Relaxed structures from a DFT study of these cases:
- the reaction Ru(PhEt)(Et-chd) → Ru(PhEt)* + Et-chd* (Ru(PhEt)(Et-chd) = (1-ethyl-1,4-cyclohexadiene)(ethylbenzene)ruthenium) at a full inhibitor layer of aniline (bound by aniline → C6H6N* + ½ H2; 1.9 per nm²), less one molecule per cell, on bare Ru(0001)
- (1-ethyl-1,4-cyclohexadiene)(ethylbenzene)ruthenium adsorbed on a full inhibitor layer of aniline (bound by aniline → C6H6N* + ½ H2; 1.9 per nm²), less one molecule per cell, on bare Ru(0001)
- the reaction [C6H6N]* + Ru(PhEt)(Et-chd) → [C6H6N]Ru(PhEt)* + Et-chd (Ru(PhEt)(Et-chd) = (1-ethyl-1,4-cyclohexadiene)(ethylbenzene)ruthenium) at a full inhibitor layer of aniline (bound by aniline → C6H6N* + ½ H2; 1.9 per nm²), less one molecule per cell, on bare Ru(0001)
- the reaction Ru(PhEt)(Et-chd) → Ru(PhEt)* + Et-chd* (Ru(PhEt)(Et-chd) = (1-ethyl-1,4-cyclohexadiene)(ethylbenzene)ruthenium) at a full inhibitor layer of aniline (bound by aniline → C6H6N* + ½ H2; 1.9 per nm²) on bare Ru(0001)
- the reaction [C6H6N]* + Ru(PhEt)(Et-chd) → [C6H6N]Ru(PhEt)* + Et-chd (Ru(PhEt)(Et-chd) = (1-ethyl-1,4-cyclohexadiene)(ethylbenzene)ruthenium) at a full inhibitor layer of aniline (bound by aniline → C6H6N* + ½ H2; 1.9 per nm²) on bare Ru(0001)
- (1-ethyl-1,4-cyclohexadiene)(ethylbenzene)ruthenium adsorbed on a full inhibitor layer of aniline (bound by aniline → C6H6N* + ½ H2; 1.9 per nm²) on bare Ru(0001)

They can include metastable forms and reference structures, such as a clean host or a free molecule. Learned potentials proposed many of the starting structures, and made any amorphous part.

A slab (C34H40N3Ru101), relaxed in r2SCAN+rVV10 with the first 50 atoms held:
178
Lattice="13.485 0 0 -6.7425 11.6784 0 0 0 30" pbc="T T F"
Ru 0 1.557 6
Ru 2.697 1.557 6
Ru 5.394 1.557 6
Ru 8.091 1.557 6
Ru 10.788 1.557 6
Ru -1.349 3.893 6
Ru 1.348 3.893 6
Ru 4.045 3.893 6
Ru 6.742 3.893 6
Ru 9.439 3.893 6
Ru -2.697 6.229 6
Ru 0 6.229 6
Ru 2.697 6.229 6
Ru 5.394 6.229 6
Ru 8.091 6.229 6
Ru -4.046 8.564 6
Ru -1.349 8.564 6
Ru 1.348 8.564 6
Ru 4.045 8.564 6
Ru 6.742 8.564 6
Ru -5.394 10.9 6
Ru -2.697 10.9 6
Ru 0 10.9 6
Ru 2.697 10.9 6
Ru 5.394 10.9 6
Ru 1.348 0.779 8.126
Ru 4.045 0.779 8.126
Ru 6.742 0.779 8.126
Ru 9.439 0.779 8.126
Ru 12.136 0.779 8.126
Ru 0 3.114 8.126
Ru 2.697 3.114 8.126
Ru 5.394 3.114 8.126
Ru 8.091 3.114 8.126
Ru 10.788 3.114 8.126
Ru -1.349 5.45 8.126
Ru 1.348 5.45 8.126
Ru 4.045 5.45 8.126
Ru 6.742 5.45 8.126
Ru 9.439 5.45 8.126
Ru -2.697 7.786 8.126
Ru 0 7.786 8.126
Ru 2.697 7.786 8.126
Ru 5.394 7.786 8.126
Ru 8.091 7.786 8.126
Ru -4.046 10.121 8.126
Ru -1.349 10.121 8.126
Ru 1.348 10.121 8.126
Ru 4.045 10.121 8.126
Ru 6.742 10.121 8.126
Ru 2.689 1.563 10.237
Ru 8.099 1.552 10.249
Ru -1.349 3.893 10.227
Ru 4.053 3.893 10.249
Ru 6.745 3.881 10.246
Ru 5.397 6.228 10.222
Ru -1.345 8.557 10.242
Ru 4.04 8.566 10.246
Ru 6.747 8.563 10.248
Ru -2.694 10.901 10.225
Ru 5.399 1.548 10.259
Ru -0.005 1.554 10.254
Ru 10.797 1.555 10.252
Ru 1.346 3.902 10.252
Ru 9.44 3.899 10.25
Ru -2.705 6.232 10.263
Ru 0.005 6.218 10.268
Ru 2.698 6.233 10.261
Ru 8.084 6.232 10.274
Ru -4.043 8.564 10.264
Ru 1.349 8.566 10.258
Ru -5.389 10.903 10.257
Ru -0.002 10.906 10.265
Ru 2.7 10.91 10.259
Ru 5.399 10.9 10.259
Ru 12.153 0.731 12.304
Ru 1.341 0.777 12.299
Ru 4.026 0.832 12.313
Ru 9.445 0.758 12.292
Ru 0.035 3.086 12.327
Ru 2.702 3.121 12.268
Ru 5.412 3.113 12.293
Ru 8.116 3.085 12.272
Ru 10.777 3.102 12.338
Ru 4.051 5.438 12.317
Ru 6.78 5.393 12.341
Ru -1.362 5.498 12.339
Ru 9.448 5.455 12.297
Ru -2.68 7.788 12.291
Ru 0.036 7.808 12.283
Ru 2.664 7.836 12.303
Ru 5.394 7.813 12.301
Ru -4.05 10.128 12.32
Ru -1.317 10.089 12.339
Ru 1.397 10.107 12.295
Ru 4.039 10.154 12.301
Ru 6.722 10.155 12.288
Ru 6.772 0.798 12.359
Ru 1.368 5.471 12.361
Ru 8.106 7.788 12.355
C 2.901 0.052 14.402
C 5.396 0.054 14.436
C 4.139 0.779 14.444
C -1.169 2.577 14.436
C -2.461 4.669 14.447
C 5.582 4.754 14.42
C 4.306 6.853 14.409
C 6.797 6.929 14.441
C 5.523 7.619 14.425
N 6.55 0.777 14.479
C 11.042 3.236 14.484
C 0.062 3.308 14.462
C 0.029 4.76 14.453
C -1.251 5.437 14.492
N 1.213 5.427 14.504
C 4.313 5.426 14.468
C 6.815 5.482 14.492
N 7.937 7.677 14.491
C -2.635 9.595 14.451
C -3.881 10.3 14.477
C -1.372 10.28 14.487
H 1.989 0.592 14.671
H 12.351 1.529 14.727
H 5.616 3.694 14.687
H 10.096 5.166 14.734
H 1.042 6.405 14.743
H 3.386 7.371 14.684
H -2.651 8.541 14.734
H 7.33 0.188 14.769
H 3.43 4.918 14.841
H 8.718 7.082 14.769
H 5.512 8.616 14.844
H -4.765 9.787 14.839
H 4.157 1.78 14.865
H 10.194 2.711 14.907
H 0.952 2.852 14.885
H 7.695 4.989 14.895
H -1.272 6.446 14.894
H -0.506 9.776 14.904
H 4.299 11.532 14.876
H 2.505 9.992 15.508
C 4.498 10.803 15.658
H 9.183 1.212 15.917
H 1.12 8.332 15.896
H 6.608 11.323 15.881
C 3.457 9.909 16.022
H 7.339 2.858 16.136
C 5.8 10.687 16.226
H 7.864 0.568 16.876
C 8.662 1.318 16.878
H 8.81 3.484 16.923
C 8.037 2.711 16.963
C 1.173 8.342 16.991
H 2.861 7.014 17.111
C 3.642 8.985 17.065
H 11.311 2.103 17.199
C 6.007 9.75 17.249
H 0.866 9.335 17.328
H 0.452 7.613 17.365
C 2.575 8.008 17.481
C 4.919 8.964 17.714
H 6.976 9.667 17.726
Ru 4.243 11.059 17.811
H 7.489 2.842 17.9
C 9.603 1.024 18.01
C 10.933 1.519 18.035
H 5.07 8.289 18.549
H 2.581 7.932 18.572
H 8.086 0.079 19.208
H -0.778 1.767 19.23
C 9.038 0.594 19.354
C 11.646 1.551 19.371
C 11.448 0.105 19.777
C 3.374 11.295 19.765
H 8.864 1.419 20.067
H 11.249 2.29 20.089
H 3.114 10.391 20.306
H 5.48 11.26 20.326

A slab (C34H40N3Ru101), relaxed in r2SCAN+rVV10 with the first 50 atoms held:
178
Lattice="13.485 0 0 -6.7425 11.6784 0 0 0 30" pbc="T T F"
Ru 0 1.557 6
Ru 2.697 1.557 6
Ru 5.394 1.557 6
Ru 8.091 1.557 6
Ru 10.788 1.557 6
Ru -1.349 3.893 6
Ru 1.348 3.893 6
Ru 4.045 3.893 6
Ru 6.742 3.893 6
Ru 9.439 3.893 6
Ru -2.697 6.229 6
Ru 0 6.229 6
Ru 2.697 6.229 6
Ru 5.394 6.229 6
Ru 8.091 6.229 6
Ru -4.046 8.564 6
Ru -1.349 8.564 6
Ru 1.348 8.564 6
Ru 4.045 8.564 6
Ru 6.742 8.564 6
Ru -5.394 10.9 6
Ru -2.697 10.9 6
Ru 0 10.9 6
Ru 2.697 10.9 6
Ru 5.394 10.9 6
Ru 1.348 0.779 8.126
Ru 4.045 0.779 8.126
Ru 6.742 0.779 8.126
Ru 9.439 0.779 8.126
Ru 12.136 0.779 8.126
Ru 0 3.114 8.126
Ru 2.697 3.114 8.126
Ru 5.394 3.114 8.126
Ru 8.091 3.114 8.126
Ru 10.788 3.114 8.126
Ru -1.349 5.45 8.126
Ru 1.348 5.45 8.126
Ru 4.045 5.45 8.126
Ru 6.742 5.45 8.126
Ru 9.439 5.45 8.126
Ru -2.697 7.786 8.126
Ru 0 7.786 8.126
Ru 2.697 7.786 8.126
Ru 5.394 7.786 8.126
Ru 8.091 7.786 8.126
Ru -4.046 10.121 8.126
Ru -1.349 10.121 8.126
Ru 1.348 10.121 8.126
Ru 4.045 10.121 8.126
Ru 6.742 10.121 8.126
Ru -0.002 1.55 10.242
Ru 2.663 1.579 10.197
Ru 5.422 1.562 10.215
Ru -1.351 3.894 10.239
Ru 4.062 3.901 10.249
Ru 5.383 6.226 10.244
Ru -4.055 8.56 10.248
Ru -1.34 8.572 10.228
Ru 4.036 8.572 10.246
Ru 6.747 8.572 10.237
Ru -5.392 10.893 10.23
Ru -2.687 10.862 10.222
Ru 5.4 10.906 10.243
Ru 8.105 1.555 10.264
Ru 10.792 1.56 10.266
Ru 1.342 3.906 10.256
Ru 6.739 3.88 10.265
Ru 9.446 3.907 10.26
Ru -2.7 6.212 10.256
Ru 0.01 6.224 10.274
Ru 2.698 6.225 10.258
Ru 8.087 6.226 10.258
Ru 1.361 8.565 10.257
Ru 0.005 10.901 10.259
Ru 2.707 10.905 10.261
Ru 4.023 0.788 12.183
Ru -2.649 7.813 12.245
Ru 1.369 0.738 12.321
Ru 12.142 0.744 12.297
Ru 9.431 0.755 12.324
Ru 0.032 3.075 12.342
Ru 2.726 3.137 12.279
Ru 8.122 3.1 12.288
Ru 4.045 5.42 12.28
Ru 6.714 5.402 12.337
Ru -1.349 5.49 12.331
Ru 9.392 5.52 12.342
Ru 8.093 7.742 12.335
Ru 2.72 7.831 12.331
Ru 5.386 7.811 12.27
Ru -0.008 7.861 12.296
Ru 4.051 10.098 12.34
Ru 6.738 10.118 12.272
Ru 6.766 0.807 12.351
Ru 5.422 3.044 12.366
Ru 10.781 3.106 12.357
Ru 1.385 5.489 12.361
Ru -4.041 10.087 12.367
Ru 1.402 10.11 12.367
Ru -1.324 10.154 12.374
N 5.717 1.646 14.022
H 6.141 5.99 13.974
N 8.777 6.771 14.108
C 4.571 0.8 14.234
C 3.257 1.364 14.275
C -2.004 11.017 14.325
C 2.043 0.559 14.404
C -0.957 2.493 14.417
C 0.064 4.774 14.45
H 5.63 7.913 14.398
H 3.199 2.443 14.479
C 11.204 3.058 14.5
C 0.202 3.33 14.462
C -2.406 4.471 14.506
C -1.267 5.347 14.488
N 1.21 5.507 14.496
C -3.218 10.219 14.476
C -4.512 10.794 14.491
H -3.915 7.228 14.555
Ru 2.764 9.566 14.567
H 12.649 1.444 14.689
C 6.831 5.461 14.725
H 0.997 6.486 14.699
H 5.529 10.347 14.72
H 10.129 4.871 14.824
H 6.238 1.898 14.861
H 10.4 2.465 14.921
H 1.138 2.961 14.86
H -1.371 6.349 14.896
H 3.411 6.759 14.879
H -3.097 9.225 14.892
H -5.332 10.202 14.887
H -1.14 10.688 14.89
H 1.245 0.967 15.021
H 0.782 10.168 14.982
C 8.06 6.06 15.065
C 3.673 7.704 15.346
C 5.081 8.227 15.309
C 4.835 9.706 15.264
H 8.289 0.773 15.446
H 5.176 4.276 15.369
H 10.93 0.616 15.67
C 6.145 4.677 15.651
H -0.049 8.12 15.734
C 0.7 10.575 16.016
C 7.804 0.219 16.245
H 5.706 7.891 16.155
C 2.849 8.26 16.334
H -1.603 8.617 16.345
C 4.023 10.271 16.265
C 8.567 5.847 16.356
C 10.95 0.043 16.602
H 9.51 6.306 16.64
H 1.92 7.764 16.583
C -0.553 8.478 16.639
H 6.38 11.636 16.737
C 6.673 4.449 16.915
C 0.007 9.833 16.983
H 10.123 0.402 17.215
C 12.272 0.291 17.336
C 7.883 5.047 17.263
C 3.436 9.295 17.264
H -0.833 6.46 17.374
C 7.542 0.808 17.476
H 12.405 1.354 17.552
H 6.133 3.841 17.63
H 7.838 1.834 17.659
C -0.493 7.429 17.746
H 2.655 9.777 17.856
H 4.181 8.882 17.967
H 0.522 7.305 18.127
C -0.243 10.438 18.214
H 8.296 4.899 18.254
H 5.559 11.425 18.283
C 6.902 0.068 18.464
H -1.131 7.699 18.59
H -0.778 9.892 18.983
H 6.694 0.517 19.429

A slab (C18H18N3Ru100), relaxed in r2SCAN+rVV10 with the first 50 atoms held:
139
Lattice="13.485 0 0 -6.7425 11.6784 0 0 0 22.5" pbc="T T F"
Ru 0 1.557 6
Ru 2.697 1.557 6
Ru 5.394 1.557 6
Ru 8.091 1.557 6
Ru 10.788 1.557 6
Ru -1.349 3.893 6
Ru 1.348 3.893 6
Ru 4.045 3.893 6
Ru 6.742 3.893 6
Ru 9.439 3.893 6
Ru -2.697 6.229 6
Ru 0 6.229 6
Ru 2.697 6.229 6
Ru 5.394 6.229 6
Ru 8.091 6.229 6
Ru -4.046 8.564 6
Ru -1.349 8.564 6
Ru 1.348 8.564 6
Ru 4.045 8.564 6
Ru 6.742 8.564 6
Ru -5.394 10.9 6
Ru -2.697 10.9 6
Ru 0 10.9 6
Ru 2.697 10.9 6
Ru 5.394 10.9 6
Ru 1.348 0.779 8.126
Ru 4.045 0.779 8.126
Ru 6.742 0.779 8.126
Ru 9.439 0.779 8.126
Ru 12.136 0.779 8.126
Ru 0 3.114 8.126
Ru 2.697 3.114 8.126
Ru 5.394 3.114 8.126
Ru 8.091 3.114 8.126
Ru 10.788 3.114 8.126
Ru -1.349 5.45 8.126
Ru 1.348 5.45 8.126
Ru 4.045 5.45 8.126
Ru 6.742 5.45 8.126
Ru 9.439 5.45 8.126
Ru -2.697 7.786 8.126
Ru 0 7.786 8.126
Ru 2.697 7.786 8.126
Ru 5.394 7.786 8.126
Ru 8.091 7.786 8.126
Ru -4.046 10.121 8.126
Ru -1.349 10.121 8.126
Ru 1.348 10.121 8.126
Ru 4.045 10.121 8.126
Ru 6.742 10.121 8.126
Ru 0.001 1.542 10.239
Ru 2.664 1.578 10.2
Ru 5.424 1.564 10.215
Ru -1.35 3.891 10.234
Ru 4.06 3.899 10.248
Ru -4.053 8.56 10.246
Ru -1.337 8.566 10.223
Ru 6.742 8.568 10.242
Ru -5.386 10.895 10.246
Ru -2.685 10.866 10.22
Ru 8.107 1.559 10.254
Ru 10.797 1.56 10.262
Ru 1.344 3.904 10.254
Ru 6.737 3.887 10.269
Ru 9.447 3.909 10.26
Ru -2.699 6.214 10.259
Ru 0.008 6.221 10.27
Ru 2.696 6.229 10.26
Ru 5.385 6.233 10.251
Ru 8.085 6.227 10.261
Ru 1.356 8.565 10.253
Ru 4.047 8.566 10.253
Ru 0.005 10.898 10.271
Ru 2.7 10.905 10.257
Ru 5.398 10.899 10.265
Ru 4.035 0.798 12.201
Ru -2.637 7.811 12.246
Ru 1.393 0.722 12.338
Ru 12.147 0.737 12.307
Ru 6.793 0.81 12.343
Ru 9.438 0.76 12.299
Ru 0.043 3.058 12.332
Ru 2.723 3.13 12.277
Ru 8.121 3.109 12.283
Ru 4.036 5.44 12.288
Ru 6.701 5.424 12.341
Ru -1.347 5.476 12.33
Ru 9.392 5.524 12.346
Ru 8.093 7.747 12.336
Ru 0.004 7.847 12.289
Ru 2.723 7.803 12.297
Ru 5.368 7.83 12.293
Ru 1.384 10.116 12.313
Ru 4.049 10.119 12.31
Ru 6.721 10.107 12.297
Ru 5.432 3.046 12.362
Ru 10.783 3.105 12.36
Ru 1.376 5.484 12.363
Ru -4.033 10.092 12.354
Ru -1.326 10.163 12.392
N 5.8 1.665 14.021
H 6.148 6.212 13.974
N 8.796 6.775 14.104
C 4.704 0.763 14.243
C 3.368 1.269 14.308
C 2.192 0.405 14.407
C -0.955 2.41 14.408
C 0.063 4.693 14.442
C -1.778 10.993 14.392
H 3.258 2.338 14.522
C 11.207 2.973 14.506
C 0.204 3.249 14.453
C -2.41 4.384 14.514
C -1.271 5.266 14.486
N 1.208 5.429 14.481
C -2.951 10.146 14.513
C -4.281 10.646 14.496
H -3.888 7.207 14.558
H 12.648 1.358 14.677
C 6.775 5.586 14.704
H 1.012 6.394 14.749
H 6.346 1.92 14.842
H 1.14 2.874 14.847
H 10.126 4.782 14.837
H 10.408 2.362 14.913
H -1.369 6.258 14.919
H -2.79 9.147 14.907
H -5.065 10.014 14.903
H 1.367 0.767 15.021
C 8.052 6.068 15.046
H -0.897 10.714 14.969
H 5.052 4.478 15.315
C 6.053 4.792 15.595
C 8.566 5.753 16.313
H 9.538 6.137 16.607
C 6.596 4.441 16.821
C 7.849 4.94 17.179
H 6.037 3.821 17.512
H 8.267 4.703 18.15

A slab (C34H40N3Ru101), relaxed in r2SCAN+rVV10 with the first 50 atoms held:
178
Lattice="13.485 0 0 -6.7425 11.6784 0 0 0 30" pbc="T T F"
Ru 0 1.557 6
Ru 2.697 1.557 6
Ru 5.394 1.557 6
Ru 8.091 1.557 6
Ru 10.788 1.557 6
Ru -1.349 3.893 6
Ru 1.348 3.893 6
Ru 4.045 3.893 6
Ru 6.742 3.893 6
Ru 9.439 3.893 6
Ru -2.697 6.229 6
Ru 0 6.229 6
Ru 2.697 6.229 6
Ru 5.394 6.229 6
Ru 8.091 6.229 6
Ru -4.046 8.564 6
Ru -1.349 8.564 6
Ru 1.348 8.564 6
Ru 4.045 8.564 6
Ru 6.742 8.564 6
Ru -5.394 10.9 6
Ru -2.697 10.9 6
Ru 0 10.9 6
Ru 2.697 10.9 6
Ru 5.394 10.9 6
Ru 1.348 0.779 8.126
Ru 4.045 0.779 8.126
Ru 6.742 0.779 8.126
Ru 9.439 0.779 8.126
Ru 12.136 0.779 8.126
Ru 0 3.114 8.126
Ru 2.697 3.114 8.126
Ru 5.394 3.114 8.126
Ru 8.091 3.114 8.126
Ru 10.788 3.114 8.126
Ru -1.349 5.45 8.126
Ru 1.348 5.45 8.126
Ru 4.045 5.45 8.126
Ru 6.742 5.45 8.126
Ru 9.439 5.45 8.126
Ru -2.697 7.786 8.126
Ru 0 7.786 8.126
Ru 2.697 7.786 8.126
Ru 5.394 7.786 8.126
Ru 8.091 7.786 8.126
Ru -4.046 10.121 8.126
Ru -1.349 10.121 8.126
Ru 1.348 10.121 8.126
Ru 4.045 10.121 8.126
Ru 6.742 10.121 8.126
Ru 0.004 1.543 10.249
Ru 2.669 1.577 10.196
Ru 5.426 1.562 10.223
Ru 8.103 1.565 10.242
Ru 10.801 1.562 10.236
Ru -1.347 3.894 10.231
Ru 9.447 3.909 10.245
Ru -4.048 8.558 10.247
Ru -1.338 8.568 10.222
Ru 1.361 8.562 10.24
Ru 6.76 8.571 10.24
Ru -5.386 10.894 10.237
Ru -2.691 10.864 10.217
Ru 2.702 10.91 10.25
Ru 1.341 3.899 10.257
Ru 4.06 3.897 10.26
Ru 6.736 3.887 10.266
Ru -2.693 6.211 10.253
Ru 0.011 6.223 10.261
Ru 2.7 6.224 10.257
Ru 5.387 6.216 10.251
Ru 8.085 6.227 10.254
Ru 4.03 8.584 10.253
Ru 0.007 10.9 10.27
Ru 5.382 10.891 10.277
Ru 4.032 0.789 12.192
Ru -2.634 7.808 12.243
Ru 1.388 0.73 12.325
Ru 12.145 0.747 12.308
Ru 9.445 0.915 12.333
Ru 0.034 3.062 12.336
Ru 2.721 3.13 12.278
Ru 8.112 3.119 12.282
Ru 10.781 3.114 12.349
Ru 4.046 5.401 12.293
Ru 6.725 5.407 12.34
Ru -1.348 5.475 12.315
Ru 9.405 5.517 12.329
Ru 8.114 7.736 12.33
Ru 5.406 7.801 12.272
Ru 0.002 7.853 12.282
Ru 6.769 10.132 12.278
Ru 6.772 0.807 12.371
Ru 5.42 3.047 12.371
Ru 1.367 5.479 12.358
Ru 2.724 7.756 12.367
Ru -4.033 10.078 12.369
Ru 1.283 10.078 12.364
Ru -1.328 10.153 12.375
Ru 4.152 10.054 12.475
N 5.723 1.625 14.033
H 6.226 5.973 14.064
N 8.824 6.805 14.109
H 5.427 8.019 14.052
Ru 2.565 11.183 14.139
C 4.602 0.745 14.246
C 4.556 8.83 14.17
C 3.282 1.292 14.299
C -1.941 10.958 14.349
C 2.076 0.476 14.411
C -0.926 2.409 14.421
C 0.003 4.72 14.438
C 3.321 8.021 14.425
H 3.211 2.368 14.506
C 11.223 2.939 14.491
C 0.199 3.284 14.465
C -2.45 4.339 14.491
C -1.341 5.258 14.469
N 1.118 5.493 14.474
H -3.864 7.269 14.54
C -3.15 10.154 14.484
C -4.454 10.711 14.491
H -0.787 1.362 14.694
C 6.948 5.414 14.742
H 0.865 6.465 14.667
H 10.433 2.294 14.845
H 10.074 4.701 14.814
H 6.251 1.892 14.863
H 1.153 2.952 14.853
H 4.168 6.068 14.875
H -1.468 6.249 14.899
H 2.539 8.667 14.854
H -3.016 9.161 14.904
H -5.259 10.104 14.893
H -1.103 10.61 14.944
H 1.277 0.869 15.038
C 8.171 6.035 15.061
H 5.43 4.042 15.345
H 6.133 9.869 15.251
C 3.627 6.886 15.392
C 5.121 9.483 15.431
H 0.28 11.499 15.421
H 8.534 1.772 15.584
C 6.389 4.477 15.609
H 0.245 8.925 15.574
H 2.716 6.398 15.74
H 4.518 10.376 15.673
C 1.207 11.397 15.964
C 8.808 0.84 16.068
C 8.756 5.75 16.306
H 9.681 6.248 16.583
C 4.448 7.347 16.571
C 5.106 8.515 16.578
C 0.524 9.055 16.629
C 1.442 10.24 16.749
C 7.029 4.13 16.792
H 1.067 8.153 16.927
C 9.878 0.809 16.985
H 10.526 1.672 17.081
C 8.199 4.799 17.149
H -1.297 10.099 17.211
H 4.679 5.408 17.402
H -1.396 8.34 17.351
H 6.597 3.391 17.455
H 5.668 8.796 17.467
C -0.737 9.201 17.484
C 2.495 10.253 17.649
C 4.464 6.42 17.756
C 3.332 11.371 17.776
H 2.306 6.124 17.886
H 8.685 4.574 18.091
H 2.686 9.373 18.25
H 5.282 6.695 18.428
C 3.145 6.387 18.534
H -0.483 9.274 18.543
H 4.149 11.348 18.487
H 2.93 7.354 18.991
H 3.189 5.645 19.333

A slab (C26H28N3Ru101), relaxed in r2SCAN+rVV10 with the first 50 atoms held:
158
Lattice="13.485 0 0 -6.7425 11.6784 0 0 0 30" pbc="T T F"
Ru 0 1.557 6
Ru 2.697 1.557 6
Ru 5.394 1.557 6
Ru 8.091 1.557 6
Ru 10.788 1.557 6
Ru -1.349 3.893 6
Ru 1.348 3.893 6
Ru 4.045 3.893 6
Ru 6.742 3.893 6
Ru 9.439 3.893 6
Ru -2.697 6.229 6
Ru 0 6.229 6
Ru 2.697 6.229 6
Ru 5.394 6.229 6
Ru 8.091 6.229 6
Ru -4.046 8.564 6
Ru -1.349 8.564 6
Ru 1.348 8.564 6
Ru 4.045 8.564 6
Ru 6.742 8.564 6
Ru -5.394 10.9 6
Ru -2.697 10.9 6
Ru 0 10.9 6
Ru 2.697 10.9 6
Ru 5.394 10.9 6
Ru 1.348 0.779 8.126
Ru 4.045 0.779 8.126
Ru 6.742 0.779 8.126
Ru 9.439 0.779 8.126
Ru 12.136 0.779 8.126
Ru 0 3.114 8.126
Ru 2.697 3.114 8.126
Ru 5.394 3.114 8.126
Ru 8.091 3.114 8.126
Ru 10.788 3.114 8.126
Ru -1.349 5.45 8.126
Ru 1.348 5.45 8.126
Ru 4.045 5.45 8.126
Ru 6.742 5.45 8.126
Ru 9.439 5.45 8.126
Ru -2.697 7.786 8.126
Ru 0 7.786 8.126
Ru 2.697 7.786 8.126
Ru 5.394 7.786 8.126
Ru 8.091 7.786 8.126
Ru -4.046 10.121 8.126
Ru -1.349 10.121 8.126
Ru 1.348 10.121 8.126
Ru 4.045 10.121 8.126
Ru 6.742 10.121 8.126
Ru 2.692 1.56 10.238
Ru -1.347 3.891 10.24
Ru 1.347 3.9 10.248
Ru 4.052 3.888 10.25
Ru 6.745 3.881 10.237
Ru 9.432 3.892 10.244
Ru 5.397 6.229 10.223
Ru -1.347 8.553 10.235
Ru 1.352 8.558 10.247
Ru 4.042 8.568 10.242
Ru 6.747 8.563 10.247
Ru -2.699 10.909 10.225
Ru 0 10.903 10.233
Ru 2.709 10.912 10.248
Ru 5.399 1.548 10.269
Ru 0.001 1.555 10.261
Ru 8.101 1.563 10.257
Ru 10.794 1.555 10.269
Ru -2.704 6.226 10.263
Ru 0.003 6.212 10.264
Ru 2.703 6.229 10.257
Ru 8.084 6.229 10.271
Ru -4.044 8.563 10.259
Ru -5.385 10.904 10.253
Ru 5.401 10.904 10.258
Ru 6.738 0.724 12.346
Ru 12.161 0.729 12.308
Ru 1.363 0.772 12.294
Ru 2.71 3.124 12.27
Ru 5.408 3.112 12.296
Ru 4.06 5.438 12.315
Ru 6.781 5.406 12.339
Ru 9.445 5.446 12.295
Ru -1.363 5.501 12.347
Ru -2.696 7.786 12.282
Ru 0.028 7.812 12.27
Ru 2.678 7.835 12.293
Ru 5.385 7.834 12.311
Ru 8.103 7.797 12.347
Ru -4.033 10.114 12.35
Ru -1.333 10.083 12.288
Ru 1.392 10.069 12.269
Ru 4.029 10.176 12.295
Ru 6.728 10.158 12.284
Ru 9.51 0.718 12.378
Ru 4.023 0.834 12.38
Ru 0.037 3.083 12.356
Ru 10.794 3.115 12.353
Ru 8.083 3.169 12.355
Ru 1.382 5.486 12.352
Ru 8.136 1.726 14.264
N 6.735 0.245 14.414
C 5.563 4.876 14.434
C 4.313 6.988 14.409
C 6.802 7.037 14.443
C 5.536 7.742 14.447
C -1.598 10.121 14.45
C 2.975 0.311 14.457
C 4.325 0.809 14.513
C -0.991 2.647 14.463
C 11.202 3.278 14.482
C 0.205 3.419 14.485
C -2.359 4.706 14.451
C 0.118 4.871 14.461
C -1.181 5.512 14.499
N 1.277 5.57 14.504
C 4.304 5.556 14.47
C 6.803 5.588 14.483
N 7.957 7.758 14.492
C -2.97 9.656 14.455
C -4.054 10.572 14.504
C -1.338 11.541 14.451
H 0.558 11.087 14.566
H 5.588 3.817 14.696
H 10.176 5.165 14.73
H 1.079 6.554 14.693
H 8.721 7.131 14.749
H 3.393 7.509 14.678
H 2.182 0.985 14.775
H 12.548 1.599 14.755
H -3.156 8.635 14.774
H 4.535 1.796 14.909
H 10.385 2.74 14.933
H 1.125 3.008 14.887
H 3.417 5.065 14.851
H 7.688 5.085 14.861
H -1.233 6.528 14.882
H 5.535 8.749 14.851
H -0.836 9.481 14.886
H -5.011 10.229 14.877
H 10.295 1.106 15.933
C 9.26 1.059 16.248
H 8.973 3.217 16.386
C 8.504 2.24 16.486
H 2.591 10.599 16.518
H 6.765 4.189 16.748
C 2.008 11.498 16.688
H 4.552 2.909 16.908
C 7.26 2.168 17.171
C 0.787 11.438 17.328
C 6.562 3.453 17.53
C 6.784 0.926 17.561
H 0.399 10.483 17.664
C 5.06 3.36 17.764
H 4.639 4.355 17.913
H 5.832 0.851 18.072
H 7.043 3.852 18.433
H 4.819 2.763 18.644

A molecule (C8H12), relaxed in r2SCAN+rVV10:
20
C8H12
C -2.42 -1.195 0.656
C -1.818 0.143 0.259
C -0.336 0.166 0.016
C 0.453 -0.902 0.132
C 1.93 -0.89 -0.108
C 2.456 0.453 -0.493
C 1.684 1.528 -0.613
C 0.209 1.511 -0.376
H -2.257 -1.949 -0.115
H -1.985 -1.567 1.586
H -3.496 -1.1 0.807
H -2.047 0.892 1.029
H -2.316 0.515 -0.646
H 0.022 -1.856 0.417
H 2.456 -1.252 0.788
H 2.188 -1.626 -0.883
H 3.522 0.533 -0.68
H 2.126 2.478 -0.897
H -0.054 2.249 0.396
H -0.318 1.869 -1.274
